Relaxed structures: Fm-3m Pt(111) on R32 Ga7Te10(01-12)

22 cells of Pt(111) on 1 of Ga7Te10(01-12), with [3-41] along [01-1-1]; the film is strained by +3.3% and −3.5% in the plane and +0.2% along its normal. The learned potential PET-MAD placed the film on the substrate, for up to three pairs of terminations. DFT then relaxed up to 6 Å on each side of the interface, with the rest of the substrate held and the rest of the film rigid, and the same atoms of each slab alone.

The interface (Ga56Pt132Te80), relaxed in r2SCAN+rVV10:
268
Lattice="10.2237 0 0 0 14.3833 0 0 0 56" pbc="T T F"
Te 0.302 5.993 7.301
Te 7.864 12.611 8.132
Ga 4.647 3.674 8.195
Ga 9.065 10.288 8.411
Te 8.714 2.454 8.542
Te 7.324 8.446 8.523
Te 1.292 10.125 8.798
Te 4.728 0.679 8.903
Ga 9.472 0.109 8.986
Ga 1.19 7.513 9.054
Te 3.774 7.214 9.641
Te 2.015 3.575 9.772
Ga 6.684 1.876 10.119
Te 4.523 11.44 10.272
Te 1.132 13.74 10.579
Ga 6.935 12.198 10.674
Ga 2.994 1.349 10.762
Te 6.25 4.316 10.945
Ga 8.119 8.37 10.985
Ga 3.726 4.992 11.114
Te 10.017 6.6 11.247
Ga 4.259 9.128 11.4
Te 8.829 10.8 11.925
Te 7.218 0.077 12.05
Ga 9.834 0.29 12.59
Te 9.843 2.925 12.641
Te 6.194 7.913 12.757
Te 2.182 9.566 13.035
Te 3.702 1.228 13.266
Ga 1.039 7.192 13.503
Te 3.054 5.436 13.661
Ga 1.985 3.023 13.894
Ga 7.157 10.139 13.885
Te 5.43 11.927 14.507
Te 0.318 13.109 14.507
Ga 8.876 3.023 15.119
Ga 3.703 10.139 15.129
Te 7.806 5.436 15.352
Ga 9.821 7.192 15.51
Te 7.158 1.228 15.748
Te 8.678 9.566 15.978
Te 4.666 7.913 16.256
Te 1.009 2.889 16.376
Ga 1.062 0.242 16.459
Te 3.673 0 16.953
Te 2.024 10.773 17.105
Te 4.481 4.233 17.496
Ga 6.587 9.157 17.59
Ga 6.927 4.984 17.834
Te 0.924 6.572 17.752
Ga 2.798 8.413 18.096
Ga 7.956 1.222 18.183
Ga 3.827 12.176 18.445
Te 9.83 13.764 18.527
Ga 4.167 1.965 18.689
Te 6.273 11.425 18.783
Te 8.73 3.581 19.175
Te 7.081 7.192 19.326
Ga 9.692 7.434 19.82
Te 9.745 10.081 19.903
Te 6.088 0.721 20.023
Te 2.076 2.375 20.301
Te 3.596 8.42 20.532
Ga 0.933 0 20.769
Te 2.948 12.628 20.927
Ga 7.051 2.947 21.151
Ga 1.878 10.214 21.16
Te 5.324 4.735 21.772
Te 0.212 5.918 21.772
Ga 3.597 2.947 22.394
Ga 8.77 10.214 22.385
Te 7.7 12.628 22.618
Ga 9.715 0 22.776
Te 7.052 8.42 23.013
Te 8.572 2.375 23.244
Te 4.56 0.721 23.522
Te 0.903 10.081 23.642
Ga 0.956 7.434 23.725
Te 3.567 7.192 24.219
Te 1.918 3.581 24.37
Te 4.375 11.425 24.762
Ga 6.481 1.965 24.855
Te 0.818 13.764 25.017
Ga 6.821 12.176 25.1
Ga 2.692 1.222 25.362
Ga 7.85 8.413 25.448
Ga 3.721 4.984 25.711
Te 9.724 6.572 25.793
Te 6.167 4.233 26.049
Ga 4.061 9.157 25.955
Te 8.624 10.773 26.44
Te 6.975 0 26.592
Ga 9.586 0.242 27.086
Te 9.639 2.889 27.169
Te 5.982 7.913 27.289
Te 1.97 9.566 27.567
Te 3.49 1.228 27.797
Ga 0.827 7.192 28.035
Te 2.842 5.436 28.193
Ga 1.772 3.023 28.426
Ga 6.945 10.139 28.416
Te 5.218 11.927 29.038
Te 0.106 13.109 29.038
Ga 8.664 3.023 29.651
Ga 3.491 10.139 29.66
Te 7.594 5.436 29.884
Ga 9.609 7.192 30.042
Te 6.946 1.228 30.279
Te 8.466 9.566 30.51
Te 0.835 2.909 30.88
Ga 0.872 0.261 30.991
Te 4.212 7.971 31.049
Te 1.712 10.953 31.489
Te 3.464 0.115 31.573
Te 4.277 4.113 31.99
Ga 6.39 9.035 32.064
Ga 6.671 5.035 32.294
Te 0.633 6.68 32.548
Ga 7.598 1.141 32.788
Ga 3.689 12.158 32.774
Ga 2.236 8.735 32.859
Te 9.547 13.74 33.03
Te 8.651 3.54 33.246
Te 6.099 11.348 33.22
Ga 4.016 1.978 33.51
Te 7.137 7.157 33.739
Te 5.804 0.37 34.608
Te 1.893 2.356 35.168
Ga 1.918 9.356 35.242
Te 2.467 12.595 35.206
Ga 10 6.926 35.252
Te 8.835 10.358 35.269
Te 5.007 4.76 35.426
Ga 9.929 0.136 35.49
Te 4.823 8.803 35.467
Ga 8.126 3.89 35.667
Pt 0.126 8.961 36.899
Pt 5.759 0.532 37.197
Pt 1.139 6.367 37.212
Pt 1.96 10.971 37.216
Pt 3.009 1.122 37.262
Pt 0.111 1.818 37.321
Pt 8.575 6.987 37.276
Pt 2.958 8.365 37.282
Pt 9.378 11.758 37.327
Pt 3.953 12.921 37.304
Pt 1.089 13.617 37.334
Pt 8.408 14.273 37.346
Pt 4.816 3.106 37.404
Pt 2.066 3.792 37.353
Pt 6.732 5.058 37.353
Pt 3.82 5.819 37.405
Pt 7.534 9.672 37.377
Pt 4.835 10.389 37.448
Pt 6.662 12.3 37.397
Pt 7.599 2.425 37.47
Pt 9.587 4.426 37.472
Pt 5.873 7.61 37.457
Pt 1.373 8.005 39.493
Pt 0.481 10.568 39.518
Pt 4.186 0.123 39.556
Pt 1.424 0.753 39.649
Pt 2.302 5.363 39.618
Pt 8.898 8.607 39.559
Pt 3.225 9.942 39.642
Pt 2.329 12.532 39.62
Pt 9.775 13.178 39.624
Pt 8.869 1.41 39.7
Pt 6.021 2.088 39.658
Pt 3.268 2.724 39.667
Pt 0.503 3.349 39.694
Pt 7.921 4.042 39.706
Pt 5.105 4.728 39.685
Pt 9.805 6.007 39.675
Pt 7.036 6.637 39.666
Pt 4.164 7.35 39.67
Pt 6.103 9.258 39.691
Pt 7.916 11.239 39.677
Pt 5.107 11.893 39.656
Pt 6.956 13.877 39.658
Pt 10.106 0.358 41.912
Pt 7.288 1.036 41.897
Pt 4.5 1.68 41.897
Pt 1.733 2.318 41.913
Pt 9.168 2.99 41.929
Pt 6.351 3.653 41.912
Pt 3.561 4.32 41.912
Pt 0.802 4.957 41.911
Pt 8.241 5.612 41.926
Pt 5.442 6.282 41.908
Pt 2.621 6.941 41.869
Pt 10.094 7.593 41.879
Pt 7.325 8.232 41.902
Pt 4.503 8.888 41.901
Pt 1.708 9.536 41.864
Pt 9.171 10.187 41.861
Pt 6.368 10.85 41.914
Pt 3.576 11.488 41.9
Pt 0.799 12.134 41.881
Pt 8.236 12.809 41.898
Pt 5.422 13.463 41.9
Pt 2.671 14.093 41.886
Pt 5.756 0.631 44.139
Pt 2.968 1.285 44.139
Pt 0.18 1.939 44.139
Pt 7.615 2.593 44.139
Pt 4.827 3.247 44.139
Pt 2.039 3.9 44.139
Pt 9.474 4.554 44.139
Pt 6.686 5.208 44.139
Pt 3.898 5.862 44.139
Pt 1.109 6.515 44.139
Pt 8.545 7.169 44.139
Pt 5.756 7.823 44.139
Pt 2.968 8.477 44.139
Pt 0.18 9.13 44.139
Pt 7.615 9.784 44.139
Pt 4.827 10.438 44.139
Pt 2.039 11.092 44.139
Pt 9.474 11.746 44.139
Pt 6.686 12.399 44.139
Pt 3.898 13.053 44.139
Pt 1.109 13.707 44.139
Pt 8.545 14.361 44.139
Pt 4.208 0.22 46.388
Pt 1.42 0.874 46.388
Pt 8.855 1.528 46.388
Pt 6.067 2.182 46.388
Pt 3.279 2.835 46.388
Pt 0.49 3.489 46.388
Pt 7.926 4.143 46.388
Pt 5.137 4.797 46.388
Pt 2.349 5.45 46.388
Pt 9.784 6.104 46.388
Pt 6.996 6.758 46.388
Pt 4.208 7.412 46.388
Pt 1.42 8.066 46.388
Pt 8.855 8.719 46.388
Pt 6.067 9.373 46.388
Pt 3.279 10.027 46.388
Pt 0.49 10.681 46.388
Pt 7.926 11.334 46.388
Pt 5.137 11.988 46.388
Pt 2.349 12.642 46.388
Pt 9.784 13.296 46.388
Pt 6.996 13.95 46.388
Pt 10.1 0.454 48.677
Pt 7.311 1.108 48.677
Pt 4.523 1.761 48.677
Pt 1.735 2.415 48.677
Pt 9.17 3.069 48.677
Pt 6.382 3.723 48.677
Pt 3.594 4.377 48.677
Pt 0.805 5.03 48.677
Pt 8.241 5.684 48.677
Pt 5.453 6.338 48.677
Pt 2.664 6.992 48.677
Pt 10.1 7.646 48.677
Pt 7.311 8.299 48.677
Pt 4.523 8.953 48.677
Pt 1.735 9.607 48.677
Pt 9.17 10.261 48.677
Pt 6.382 10.914 48.677
Pt 3.594 11.568 48.677
Pt 0.805 12.222 48.677
Pt 8.241 12.876 48.677
Pt 5.453 13.53 48.677
Pt 2.664 14.183 48.677

The strained slab of Fm-3m Pt(111) alone (Pt132), relaxed in r2SCAN+rVV10:
132
Lattice="10.2237 0 0 0 14.3833 0 0 0 25.6" pbc="T T F"
Pt 5.759 0.472 7.171
Pt 2.971 1.126 7.172
Pt 0.182 1.78 7.171
Pt 7.617 2.433 7.17
Pt 4.828 3.088 7.171
Pt 2.04 3.742 7.171
Pt 9.477 4.394 7.171
Pt 6.689 5.048 7.171
Pt 3.898 5.704 7.171
Pt 1.11 6.358 7.17
Pt 8.548 7.01 7.171
Pt 5.76 7.663 7.171
Pt 2.97 8.319 7.171
Pt 0.181 8.973 7.171
Pt 7.618 9.625 7.17
Pt 4.831 10.278 7.171
Pt 2.041 10.933 7.172
Pt 9.475 11.588 7.171
Pt 6.689 12.24 7.17
Pt 3.901 12.893 7.172
Pt 1.111 13.548 7.172
Pt 8.546 14.202 7.17
Pt 4.214 0.104 9.451
Pt 1.425 0.758 9.451
Pt 8.86 1.412 9.451
Pt 6.071 2.067 9.45
Pt 3.284 2.72 9.451
Pt 0.496 3.373 9.451
Pt 7.931 4.027 9.451
Pt 5.142 4.682 9.45
Pt 2.354 5.336 9.451
Pt 9.79 5.988 9.451
Pt 7.002 6.641 9.451
Pt 4.213 7.297 9.451
Pt 1.424 7.951 9.451
Pt 8.86 8.604 9.451
Pt 6.073 9.257 9.451
Pt 3.284 9.912 9.451
Pt 0.495 10.566 9.451
Pt 7.931 11.219 9.451
Pt 5.144 11.872 9.451
Pt 2.355 12.527 9.451
Pt 9.789 13.181 9.451
Pt 7.001 13.834 9.451
Pt 10.097 0.373 11.691
Pt 7.309 1.027 11.69
Pt 4.521 1.68 11.69
Pt 1.734 2.333 11.691
Pt 9.168 2.987 11.69
Pt 6.38 3.642 11.69
Pt 3.592 4.295 11.69
Pt 0.804 4.948 11.691
Pt 8.239 5.602 11.69
Pt 5.45 6.256 11.69
Pt 2.662 6.91 11.69
Pt 10.098 7.564 11.691
Pt 7.31 8.217 11.69
Pt 4.521 8.871 11.69
Pt 1.733 9.526 11.69
Pt 9.168 10.179 11.691
Pt 6.38 10.832 11.69
Pt 3.592 11.486 11.69
Pt 0.803 12.141 11.69
Pt 8.239 12.794 11.69
Pt 5.451 13.448 11.691
Pt 2.663 14.101 11.691
Pt 5.761 0.63 13.924
Pt 2.972 1.284 13.924
Pt 0.184 1.938 13.924
Pt 7.619 2.592 13.924
Pt 4.831 3.246 13.924
Pt 2.043 3.9 13.924
Pt 9.478 4.553 13.924
Pt 6.69 5.207 13.924
Pt 3.902 5.861 13.924
Pt 1.113 6.515 13.924
Pt 8.549 7.168 13.924
Pt 5.761 7.822 13.924
Pt 2.972 8.476 13.924
Pt 0.184 9.13 13.924
Pt 7.619 9.784 13.924
Pt 4.831 10.437 13.924
Pt 2.043 11.091 13.924
Pt 9.478 11.745 13.924
Pt 6.69 12.399 13.924
Pt 3.902 13.053 13.924
Pt 1.113 13.706 13.924
Pt 8.549 14.36 13.924
Pt 4.212 0.219 16.172
Pt 1.424 0.873 16.172
Pt 8.859 1.527 16.172
Pt 6.071 2.181 16.172
Pt 3.283 2.834 16.172
Pt 0.494 3.488 16.172
Pt 7.93 4.142 16.172
Pt 5.141 4.796 16.172
Pt 2.353 5.45 16.172
Pt 9.789 6.103 16.172
Pt 7 6.757 16.172
Pt 4.212 7.411 16.172
Pt 1.424 8.065 16.172
Pt 8.859 8.719 16.172
Pt 6.071 9.372 16.172
Pt 3.283 10.026 16.172
Pt 0.494 10.68 16.172
Pt 7.93 11.334 16.172
Pt 5.141 11.987 16.172
Pt 2.353 12.641 16.172
Pt 9.789 13.295 16.172
Pt 7 13.949 16.172
Pt 10.104 0.453 18.461
Pt 7.316 1.107 18.461
Pt 4.527 1.761 18.461
Pt 1.739 2.414 18.461
Pt 9.174 3.068 18.461
Pt 6.386 3.722 18.461
Pt 3.598 4.376 18.461
Pt 0.81 5.03 18.461
Pt 8.245 5.683 18.461
Pt 5.457 6.337 18.461
Pt 2.668 6.991 18.461
Pt 10.104 7.645 18.461
Pt 7.316 8.299 18.461
Pt 4.527 8.952 18.461
Pt 1.739 9.606 18.461
Pt 9.174 10.26 18.461
Pt 6.386 10.914 18.461
Pt 3.598 11.567 18.461
Pt 0.81 12.221 18.461
Pt 8.245 12.875 18.461
Pt 5.457 13.529 18.461
Pt 2.668 14.182 18.461
